Relaxed structures: V4GaSnC2

In V4GaSnC2, every Ga atom was replaced by Al, Si, Zn or In. Each began in the structure of V4GaSnC2, and the atoms and the lattice relaxed within its symmetry.

V4GaSnC2 (P-6m2), relaxed in OFR2 (VASP):
{"group": "P-6m2", "cell": {"a": 2.998, "c": 12.773}, "sites": [["C", "2i", "2/3", "1/3", 0.2427], ["Ga", "1a", 0, 0, 0], ["Sn", "1d", "1/3", "2/3", 0.5], ["V", "2g", 0, 0, 0.3258], ["V", "2h", "1/3", "2/3", 0.1595]]}

V4AlSnC2 (P-6m2), relaxed in PBEsol (our DFT code):
{"group": "P-6m2", "cell": {"a": 2.971, "c": 12.952}, "sites": [["Al", "1a", 0, 0, 0], ["C", "2i", "2/3", "1/3", 0.2455], ["Sn", "1d", "1/3", "2/3", 0.5], ["V", "2g", 0, 0, 0.3277], ["V", "2h", "1/3", "2/3", 0.1633]]}

V4AlSnC2 (P-6m2), relaxed in r2SCAN+SOC (our DFT code):
{"group": "P-6m2", "cell": {"a": 2.987, "c": 13.018}, "sites": [["Al", "1a", 0, 0, 0], ["C", "2i", "2/3", "1/3", 0.2455], ["Sn", "1d", "1/3", "2/3", 0.5], ["V", "2g", 0, 0, 0.3276], ["V", "2h", "1/3", "2/3", 0.1631]]}

V4AlSnC2 (P-6m2), relaxed in HSE06 (our DFT code):
{"group": "P-6m2", "cell": {"a": 2.978, "c": 12.85}, "sites": [["Al", "1a", 0, 0, 0], ["C", "2i", "2/3", "1/3", 0.2452], ["Sn", "1d", "1/3", "2/3", 0.5], ["V", "2g", 0, 0, 0.3271], ["V", "2h", "1/3", "2/3", 0.1638]]}

V4SiSnC2 (P-6m2), relaxed in PBEsol (our DFT code):
{"group": "P-6m2", "cell": {"a": 2.995, "c": 12.405}, "sites": [["C", "2i", "2/3", "1/3", 0.2361], ["Si", "1a", 0, 0, 0], ["Sn", "1d", "1/3", "2/3", 0.5], ["V", "2g", 0, 0, 0.3197], ["V", "2h", "1/3", "2/3", 0.1489]]}

V4SiSnC2 (P-6m2), relaxed in r2SCAN+SOC (our DFT code):
{"group": "P-6m2", "cell": {"a": 3.023, "c": 12.392}, "sites": [["C", "2i", "2/3", "1/3", 0.2358], ["Si", "1a", 0, 0, 0], ["Sn", "1d", "1/3", "2/3", 0.5], ["V", "2g", 0, 0, 0.319], ["V", "2h", "1/3", "2/3", 0.1476]]}

V4SiSnC2 (P-6m2), relaxed in HSE06 (our DFT code):
{"group": "P-6m2", "cell": {"a": 3.009, "c": 12.215}, "sites": [["C", "2i", "2/3", "1/3", 0.2353], ["Si", "1a", 0, 0, 0], ["Sn", "1d", "1/3", "2/3", 0.5], ["V", "2g", 0, 0, 0.3189], ["V", "2h", "1/3", "2/3", 0.1467]]}

V4ZnSnC2 (P-6m2), relaxed in r2SCAN+SOC (our DFT code):
{"group": "P-6m2", "cell": {"a": 2.995, "c": 12.98}, "sites": [["C", "2i", "2/3", "1/3", 0.2435], ["Sn", "1d", "1/3", "2/3", 0.5], ["V", "2g", 0, 0, 0.3261], ["V", "2h", "1/3", "2/3", 0.1643], ["Zn", "1a", 0, 0, 0]]}

V4ZnSnC2 (P-6m2), relaxed in HSE06 (our DFT code):
{"group": "P-6m2", "cell": {"a": 2.982, "c": 12.926}, "sites": [["C", "2i", "2/3", "1/3", 0.2451], ["Sn", "1d", "1/3", "2/3", 0.5], ["V", "2g", 0, 0, 0.3272], ["V", "2h", "1/3", "2/3", 0.1679], ["Zn", "1a", 0, 0, 0]]}

V4InSnC2 (P-6m2), relaxed in LDA (GPAW):
{"group": "P-6m2", "cell": {"a": 3.001, "c": 13.015}, "sites": [["C", "2i", "2/3", "1/3", 0.252], ["In", "1a", 0, 0, 0], ["Sn", "1d", "1/3", "2/3", 0.5], ["V", "2g", 0, 0, 0.3316], ["V", "2h", "1/3", "2/3", 0.174]]}

V4InSnC2 (P-6m2), relaxed in OFR2 (VASP):
{"group": "P-6m2", "cell": {"a": 3.041, "c": 13.151}, "sites": [["C", "2i", "2/3", "1/3", 0.2523], ["In", "1a", 0, 0, 0], ["Sn", "1d", "1/3", "2/3", 0.5], ["V", "2g", 0, 0, 0.3319], ["V", "2h", "1/3", "2/3", 0.1744]]}

V4InSnC2 (P-6m2), relaxed in r2SCAN+SOC (our DFT code):
{"group": "P-6m2", "cell": {"a": 3.049, "c": 13.205}, "sites": [["C", "2i", "2/3", "1/3", 0.2524], ["In", "1a", 0, 0, 0], ["Sn", "1d", "1/3", "2/3", 0.5], ["V", "2g", 0, 0, 0.3313], ["V", "2h", "1/3", "2/3", 0.1753]]}

V4SiSnC2 (P-6m2), held on the lattice of V4GaSnC2, relaxed in r2SCAN (our DFT code):
{"group": "P-6m2", "cell": {"a": 3.004, "c": 12.842}, "sites": [["C", "2i", "2/3", "1/3", 0.2355], ["Si", "1a", 0, 0, 0], ["Sn", "1d", "1/3", "2/3", 0.5], ["V", "2g", 0, 0, 0.3177], ["V", "2h", "1/3", "2/3", 0.1486]]}

V4SiSnC2 (P-6m2), held on the lattice of V4GaSnC2, relaxed in PBEsol (our DFT code):
{"group": "P-6m2", "cell": {"a": 2.982, "c": 12.791}, "sites": [["C", "2i", "2/3", "1/3", 0.2359], ["Si", "1a", 0, 0, 0], ["Sn", "1d", "1/3", "2/3", 0.5], ["V", "2g", 0, 0, 0.3184], ["V", "2h", "1/3", "2/3", 0.1499]]}

V4SiSnC2 (P-6m2), held on the lattice of V4GaSnC2, relaxed in r2SCAN+SOC (our DFT code):
{"group": "P-6m2", "cell": {"a": 3.004, "c": 12.839}, "sites": [["C", "2i", "2/3", "1/3", 0.2355], ["Si", "1a", 0, 0, 0], ["Sn", "1d", "1/3", "2/3", 0.5], ["V", "2g", 0, 0, 0.3177], ["V", "2h", "1/3", "2/3", 0.1486]]}

V4SiSnC2 (P-6m2), held on the lattice of V4GaSnC2, relaxed in HSE06 (our DFT code):
{"group": "P-6m2", "cell": {"a": 2.992, "c": 12.715}, "sites": [["C", "2i", "2/3", "1/3", 0.2347], ["Si", "1a", 0, 0, 0], ["Sn", "1d", "1/3", "2/3", 0.5], ["V", "2g", 0, 0, 0.3166], ["V", "2h", "1/3", "2/3", 0.148]]}
